Relaxed structures: Pbcn Mo2C(010) on P-6m2 WC(11-20)

3 cells of Mo2C(010) on 5 of WC(11-20), with [001] along [1-100]; the film is strained by +0.0% and −3.4% in the plane and +1.9% along its normal. The learned potential PET-MAD placed the film on the substrate, for up to three pairs of terminations. DFT then relaxed up to 6 Å on each side of the interface, with the rest of the substrate held and the rest of the film rigid, and the same atoms of each slab alone.

The interface (64 C, 48 Mo and 40 W atoms), relaxed in r2SCAN+rVV10:
152
Lattice="0 5.0315 0 -14.1644 0 0 0 0 35.84" pbc="T T F"
W -11.332 2.423 6.642
W -8.499 2.423 6.642
W -5.666 2.423 6.642
W -2.833 2.423 6.642
W 0 2.423 6.642
C -12.747 0.961 6.675
C -9.914 0.961 6.675
C -7.081 0.961 6.675
C -4.248 0.961 6.675
C -1.415 0.961 6.675
W -11.331 0.006 7.939
W -8.498 0.006 7.939
W -5.665 0.006 7.939
W -2.832 0.006 7.939
W 0.001 0.006 7.939
C -12.749 3.365 7.97
C -9.916 3.365 7.97
C -7.083 3.365 7.97
C -4.25 3.365 7.97
C -1.417 3.365 7.97
C -12.75 0.836 9.44
C -9.917 0.836 9.44
C -7.084 0.836 9.44
C -4.251 0.836 9.44
C -1.418 0.836 9.44
W -11.332 2.526 9.44
W -8.499 2.526 9.44
W -5.666 2.526 9.44
W -2.833 2.526 9.44
W 0 2.526 9.44
W -11.331 0 10.884
W -8.498 0 10.884
W -5.665 0 10.884
W -2.832 0 10.884
W 0.001 0 10.884
C -12.75 3.351 10.889
C -9.917 3.351 10.889
C -7.084 3.351 10.889
C -4.252 3.351 10.889
C -1.419 3.351 10.889
C -12.742 0.846 12.326
C -9.915 0.842 12.335
C -7.082 0.839 12.33
C -4.245 0.841 12.339
C -1.422 0.847 12.329
W -11.33 2.518 12.343
W -8.498 2.516 12.348
W -5.664 2.517 12.349
W 0 2.522 12.336
W -2.834 2.516 12.35
W -11.328 0.003 13.778
W -8.501 0 13.783
W 0.001 0.015 13.757
C -9.916 3.347 13.807
C -4.244 3.344 13.819
C -12.746 3.369 13.785
C -7.081 3.354 13.797
C -1.422 3.362 13.79
W -5.663 5.026 13.771
W -2.833 5.03 13.799
C -12.727 0.881 15.2
C -7.099 0.858 15.193
C -1.416 0.861 15.211
W -14.158 2.567 15.232
C -9.917 0.819 15.257
C -4.229 0.801 15.302
W -11.345 2.513 15.265
W -8.501 2.528 15.281
W -5.664 2.518 15.28
W -2.824 2.507 15.288
W -14.129 0.103 16.562
C -7.105 3.445 16.588
C -1.376 3.411 16.631
W -5.715 5.014 16.595
W -8.526 0.033 16.675
C -9.988 3.332 16.685
C -12.786 3.408 16.732
C -4.193 3.373 16.721
W -11.356 4.986 16.673
W -2.756 4.966 16.752
Mo -6.936 2.137 18.183
Mo -11.536 2.324 18.185
C -1.116 0.477 18.294
C -10.275 0.649 18.307
Mo -2.268 2.276 18.251
C -5.639 0.624 18.539
Mo -0.008 3.559 18.502
Mo -9.445 3.747 18.709
Mo -4.593 3.898 18.721
Mo -14.053 1.205 19.921
C -12.736 2.926 19.856
C -7.985 2.926 19.913
Mo -11.579 4.708 19.897
Mo -2.236 4.724 19.881
Mo -9.258 1.291 20.002
C -3.283 2.927 19.991
Mo -6.898 4.648 20.012
Mo -4.594 1.343 20.148
C -12.776 0.456 21.446
Mo -2.089 2.126 21.444
Mo -11.588 2.155 21.424
Mo -13.973 3.803 21.376
C -8.056 0.466 21.514
C -3.292 0.47 21.528
Mo -6.858 2.145 21.478
Mo -9.271 3.813 21.515
Mo -4.525 3.84 21.546
Mo -13.928 1.288 23.006
Mo -9.225 1.316 23.036
C -10.451 2.974 23.022
C -5.701 2.971 23.043
C -0.937 2.98 23.012
Mo -11.611 4.677 23.002
Mo -6.897 4.655 23.034
Mo -4.468 1.314 23.061
Mo -2.154 4.631 23.052
C -10.411 0.461 24.541
C -5.689 0.461 24.541
C -0.968 0.461 24.541
Mo -11.615 2.135 24.531
Mo -6.894 2.135 24.531
Mo -2.172 2.135 24.531
Mo -13.928 3.817 24.531
Mo -9.207 3.817 24.531
Mo -4.485 3.817 24.531
Mo -13.97 1.307 26.096
Mo -9.248 1.307 26.096
Mo -4.527 1.307 26.096
C -12.773 2.976 26.075
C -8.052 2.976 26.075
C -3.33 2.976 26.075
Mo -11.576 4.645 26.094
Mo -6.854 4.645 26.094
Mo -2.133 4.645 26.094
C -12.771 0.459 27.633
C -8.049 0.459 27.633
C -3.328 0.459 27.633
Mo -11.55 2.132 27.571
Mo -6.829 2.132 27.571
Mo -2.107 2.132 27.571
Mo -13.988 3.814 27.578
Mo -9.266 3.814 27.578
Mo -4.545 3.814 27.578
Mo -14.136 1.295 28.981
Mo -9.414 1.295 28.981
Mo -4.693 1.295 28.981
Mo -11.413 4.652 28.982
Mo -6.692 4.652 28.982
Mo -1.97 4.652 28.982
C -10.416 2.974 29.21
C -5.694 2.974 29.21
C -0.973 2.974 29.21

The strained slab of Pbcn Mo2C(010) alone (24 C and 48 Mo atoms), relaxed in r2SCAN+rVV10:
72
Lattice="0 5.0315 0 -14.1644 0 0 0 0 24" pbc="T T F"
C -10.378 0.483 6.543
C -5.655 0.483 6.543
C -0.934 0.483 6.543
Mo -11.329 2.179 6.745
Mo -6.608 2.179 6.745
Mo -1.887 2.179 6.745
Mo -14.139 3.822 6.746
Mo -9.418 3.822 6.746
Mo -4.697 3.822 6.746
C -12.735 3 8.079
C -8.013 3 8.079
C -3.292 3 8.079
Mo -13.963 1.335 8.25
Mo -9.241 1.335 8.25
Mo -4.52 1.335 8.25
Mo -11.507 4.666 8.252
Mo -6.786 4.666 8.252
Mo -2.064 4.666 8.252
C -12.736 0.485 9.722
C -8.015 0.485 9.722
C -3.293 0.485 9.722
Mo -11.515 2.153 9.654
Mo -6.793 2.153 9.654
Mo -2.072 2.153 9.654
Mo -13.956 3.848 9.654
Mo -9.235 3.848 9.654
Mo -4.513 3.848 9.654
Mo -13.892 1.333 11.248
Mo -9.171 1.333 11.248
Mo -4.449 1.332 11.248
C -10.375 3 11.235
C -5.653 3 11.235
C -0.932 3 11.235
Mo -11.579 4.668 11.248
Mo -6.858 4.668 11.247
Mo -2.136 4.668 11.248
Mo -11.579 2.16 12.749
Mo -6.858 2.16 12.749
Mo -2.136 2.16 12.749
Mo -13.892 3.841 12.75
Mo -9.171 3.841 12.75
Mo -4.449 3.841 12.75
C -10.375 0.485 12.759
C -5.653 0.485 12.759
C -0.932 0.485 12.759
Mo -13.934 1.331 14.315
Mo -9.212 1.331 14.315
Mo -4.491 1.331 14.315
C -12.737 3 14.294
C -8.016 3 14.294
C -3.294 3 14.294
Mo -11.54 4.669 14.312
Mo -6.818 4.669 14.312
Mo -2.097 4.669 14.312
Mo -11.514 2.156 15.789
Mo -6.793 2.156 15.789
Mo -2.071 2.156 15.789
Mo -13.952 3.838 15.797
Mo -9.23 3.838 15.797
Mo -4.509 3.838 15.797
C -12.735 0.483 15.852
C -8.013 0.483 15.852
C -3.292 0.483 15.852
Mo -14.1 1.319 17.199
Mo -9.378 1.319 17.199
Mo -4.657 1.319 17.199
Mo -11.377 4.676 17.2
Mo -6.656 4.676 17.2
Mo -1.934 4.676 17.2
C -10.38 2.998 17.428
C -5.658 2.998 17.428
C -0.937 2.998 17.428

The interface (64 C, 48 Mo and 40 W atoms), relaxed in r2SCAN+rVV10:
152
Lattice="0 5.0315 0 -14.1644 0 0 0 0 35.84" pbc="T T F"
C -12.747 0.961 6.646
C -9.914 0.961 6.646
C -7.081 0.961 6.646
C -4.248 0.961 6.646
C -1.415 0.961 6.646
W -11.332 2.423 6.614
W -8.499 2.423 6.614
W -5.666 2.423 6.614
W -2.833 2.423 6.614
W 0 2.423 6.614
W -11.331 0.006 7.911
W -8.498 0.006 7.911
W -5.665 0.006 7.911
W -2.832 0.006 7.911
W 0.001 0.006 7.911
C -12.749 3.365 7.942
C -9.916 3.365 7.942
C -7.083 3.365 7.942
C -4.25 3.365 7.942
C -1.417 3.365 7.942
C -12.75 0.836 9.412
C -9.917 0.836 9.412
C -7.084 0.836 9.412
C -4.251 0.836 9.412
C -1.418 0.836 9.412
W -11.332 2.526 9.412
W -8.499 2.526 9.412
W -5.666 2.526 9.412
W -2.833 2.526 9.412
W 0 2.526 9.412
W -11.331 0 10.856
W -8.498 0 10.856
W -5.665 0 10.856
W -2.832 0 10.856
W 0.001 0 10.856
C -12.75 3.351 10.861
C -9.917 3.351 10.861
C -7.084 3.351 10.861
C -4.252 3.351 10.861
C -1.419 3.351 10.861
C -12.744 0.84 12.312
C -9.916 0.844 12.307
C -7.084 0.844 12.306
C -4.258 0.843 12.298
C -1.41 0.843 12.296
W -14.16 2.515 12.317
W -11.33 2.518 12.325
W -8.5 2.521 12.319
W -5.669 2.517 12.315
W -2.834 2.516 12.307
W -2.834 5.029 13.717
W -11.331 0 13.759
W -8.497 0.015 13.76
C -12.739 3.345 13.786
C -9.914 3.365 13.777
C -7.084 3.357 13.774
C -4.254 3.353 13.763
C -1.414 3.353 13.751
W -14.16 5.029 13.757
W -5.67 5.03 13.755
C -7.076 0.838 15.217
C -9.897 0.875 15.202
C -4.281 0.858 15.193
C -1.415 0.851 15.159
W -14.162 2.512 15.232
W -5.664 2.512 15.243
W -2.834 2.527 15.206
W -8.491 2.558 15.236
C -12.76 0.807 15.267
W -11.322 2.511 15.269
C -1.42 3.413 16.525
W -2.869 5.03 16.506
C -12.753 3.395 16.65
W -11.287 4.981 16.61
W -8.496 0.113 16.651
C -9.843 3.439 16.653
C -7.061 3.356 16.662
C -4.282 3.371 16.683
W -5.667 4.986 16.677
W -0.072 5.005 16.667
C -6.958 0.53 18.224
Mo -5.668 2.335 18.176
Mo -1.058 2.257 18.165
C -2.065 0.43 18.346
Mo -10.594 2.141 18.262
C -11.929 0.529 18.409
Mo -8.331 3.337 18.389
Mo -12.932 3.792 18.721
Mo -3.494 3.833 18.673
Mo -8.075 1.178 19.803
C -6.824 2.962 19.841
Mo -10.415 4.704 19.788
Mo -5.716 4.724 19.829
Mo -3.327 1.284 19.866
C -11.516 2.968 19.938
C -2.111 2.964 19.91
Mo -0.963 4.66 19.903
Mo -12.822 1.333 20
C -9.265 0.421 21.407
C -4.539 0.46 21.407
Mo -5.742 2.149 21.401
Mo -8.051 3.763 21.367
C -13.996 0.432 21.482
Mo -10.453 2.09 21.492
Mo -1.027 2.118 21.459
Mo -12.715 3.833 21.548
Mo -3.289 3.831 21.524
Mo -8.014 1.274 22.887
Mo -3.317 1.3 22.938
C -9.216 2.944 22.934
C -13.974 2.96 22.95
C -4.543 2.964 22.94
Mo -10.431 4.623 22.95
Mo -5.74 4.643 22.908
Mo -12.75 1.29 22.96
Mo -1.021 4.627 22.957
C -11.604 0.439 24.498
C -6.882 0.439 24.498
C -2.161 0.439 24.498
Mo -10.397 2.118 24.491
Mo -5.675 2.118 24.491
Mo -0.954 2.118 24.491
Mo -12.808 3.791 24.491
Mo -8.086 3.791 24.491
Mo -3.365 3.791 24.491
Mo -12.812 1.266 25.994
Mo -8.09 1.266 25.994
Mo -3.369 1.266 25.994
C -11.603 2.953 25.988
C -6.881 2.953 25.988
C -2.16 2.953 25.988
Mo -10.394 4.641 25.995
Mo -5.673 4.641 25.995
Mo -0.951 4.641 25.995
C -13.965 0.436 27.606
C -9.243 0.436 27.606
C -4.522 0.436 27.606
Mo -10.497 2.103 27.583
Mo -5.775 2.103 27.583
Mo -1.054 2.103 27.583
Mo -12.713 3.801 27.58
Mo -7.991 3.801 27.58
Mo -3.27 3.801 27.58
Mo -12.707 1.441 28.838
Mo -7.985 1.441 28.838
Mo -3.264 1.441 28.838
Mo -10.504 4.461 28.834
Mo -5.783 4.461 28.834
Mo -1.061 4.461 28.834
C -13.96 2.954 29.2
C -9.238 2.954 29.2
C -4.517 2.954 29.2

The strained slab of Pbcn Mo2C(010) alone (24 C and 48 Mo atoms), relaxed in r2SCAN+rVV10:
72
Lattice="0 5.0315 0 -14.1644 0 0 0 0 24" pbc="T T F"
C -11.995 0.518 6.568
C -7.274 0.518 6.568
C -2.552 0.518 6.568
Mo -10.726 2.034 6.898
Mo -6.004 2.034 6.898
Mo -1.283 2.034 6.898
Mo -13.264 4.034 6.899
Mo -8.543 4.034 6.899
Mo -3.821 4.034 6.899
Mo -13.255 1.377 8.123
Mo -8.533 1.377 8.123
Mo -3.812 1.377 8.123
C -11.995 3.034 8.126
C -7.273 3.034 8.126
C -2.552 3.034 8.126
Mo -10.735 4.69 8.124
Mo -6.014 4.69 8.124
Mo -1.292 4.69 8.124
C -9.634 0.518 9.707
C -4.913 0.518 9.707
C -0.191 0.518 9.707
Mo -10.874 2.2 9.753
Mo -6.153 2.2 9.753
Mo -1.431 2.2 9.753
Mo -13.115 3.868 9.752
Mo -8.394 3.868 9.752
Mo -3.672 3.868 9.752
Mo -13.155 1.349 11.242
Mo -8.434 1.349 11.242
Mo -3.712 1.349 11.242
C -9.634 3.034 11.214
C -4.912 3.034 11.214
C -0.191 3.034 11.214
Mo -10.834 4.72 11.242
Mo -6.113 4.72 11.242
Mo -1.391 4.72 11.242
C -11.995 0.519 12.785
C -7.274 0.519 12.785
C -2.553 0.519 12.785
Mo -10.789 2.197 12.777
Mo -6.067 2.197 12.777
Mo -1.346 2.197 12.777
Mo -13.2 3.871 12.778
Mo -8.478 3.871 12.778
Mo -3.757 3.871 12.778
Mo -13.203 1.346 14.28
Mo -8.482 1.346 14.28
Mo -3.761 1.346 14.28
C -11.995 3.033 14.274
C -7.273 3.033 14.274
C -2.552 3.033 14.274
Mo -10.786 4.72 14.281
Mo -6.065 4.72 14.281
Mo -1.343 4.72 14.281
C -9.635 0.515 15.892
C -4.914 0.515 15.892
C -0.192 0.515 15.892
Mo -10.889 2.183 15.869
Mo -6.167 2.183 15.869
Mo -1.446 2.183 15.869
Mo -13.105 3.881 15.866
Mo -8.383 3.881 15.866
Mo -3.662 3.881 15.866
Mo -13.099 1.52 17.124
Mo -8.377 1.52 17.124
Mo -3.656 1.52 17.124
Mo -10.896 4.541 17.121
Mo -6.175 4.541 17.121
Mo -1.453 4.541 17.121
C -9.63 3.034 17.486
C -4.909 3.034 17.486
C -0.187 3.034 17.486
